Relaxed structures from a DFT study of the gas-phase reaction Si(OCH3)3(CH2CH2CH3) + SiH(OSiH3)3 → SiH(OCH3)2(CH2CH2CH3) + Si(OCH3)(OSiH3)3; second reactant: a molecular model of a hydride, surface modeled: silica

They can include metastable forms and fragments. Learned potentials proposed many of the starting structures.

A free molecule (5 C, 14 H, 2 O and 1 Si atoms, singlet), relaxed in ωB97X-D3(BJ):
22
pbc="F F F"
C -1.86 0.736 -1.852
H -2.706 0.524 -1.176
H -2.28 1.052 -2.82
H -1.317 -0.209 -2.012
C -0.95 1.815 -1.263
H -1.518 2.756 -1.171
H -0.131 2.027 -1.972
C -0.357 1.44 0.105
H 0.164 2.308 0.546
H -1.16 1.181 0.818
Si 0.895 0.064 0.066
H 1.919 0.262 -0.993
O 1.596 0.059 1.555
C 2.629 -0.856 1.876
H 2.254 -1.893 1.9
H 3.026 -0.602 2.871
H 3.456 -0.804 1.145
O 0.264 -1.42 -0.276
C -0.77 -1.987 0.508
H -0.564 -1.891 1.589
H -0.851 -3.057 0.262
H -1.741 -1.507 0.293

The reactants' complex (6 C, 26 H, 6 O and 5 Si atoms, singlet), relaxed in ωB97X-D3(BJ):
43
pbc="F F F"
C 0.377 3.752 0.262
H -0.072 2.974 -0.375
H 1.153 4.265 -0.33
H -0.407 4.49 0.493
C 0.967 3.156 1.54
H 1.356 3.971 2.174
H 0.158 2.68 2.121
C 2.087 2.132 1.286
H 2.886 2.58 0.67
H 2.576 1.856 2.236
Si 1.531 0.544 0.501
O 2.796 -0.488 0.626
C 2.738 -1.817 0.127
H 3.711 -2.297 0.309
H 1.95 -2.399 0.631
H 2.53 -1.829 -0.956
O 0.199 -0.059 1.259
C 0.247 -0.35 2.649
H -0.742 -0.718 2.959
H 0.998 -1.127 2.867
H 0.484 0.551 3.24
O 1.04 0.689 -1.058
C 1.89 1.256 -2.041
H 2.841 0.701 -2.121
H 2.114 2.312 -1.817
H 1.374 1.209 -3.012
Si -2.589 0.556 0.498
H -4.008 0.873 0.185
H -1.727 1.157 -0.542
H -2.28 1.123 1.834
O -2.475 -1.082 0.516
Si -1.49 -2.327 0.167
H -0.727 -2.78 1.337
O -2.458 -3.558 -0.301
Si -3.908 -3.572 -1.074
H -3.964 -2.48 -2.083
H -4.057 -4.88 -1.756
H -5.017 -3.391 -0.104
O -0.46 -1.971 -1.032
Si -0.416 -1.511 -2.602
H 0.996 -1.453 -3.048
H -1.079 -0.203 -2.817
H -1.123 -2.534 -3.42
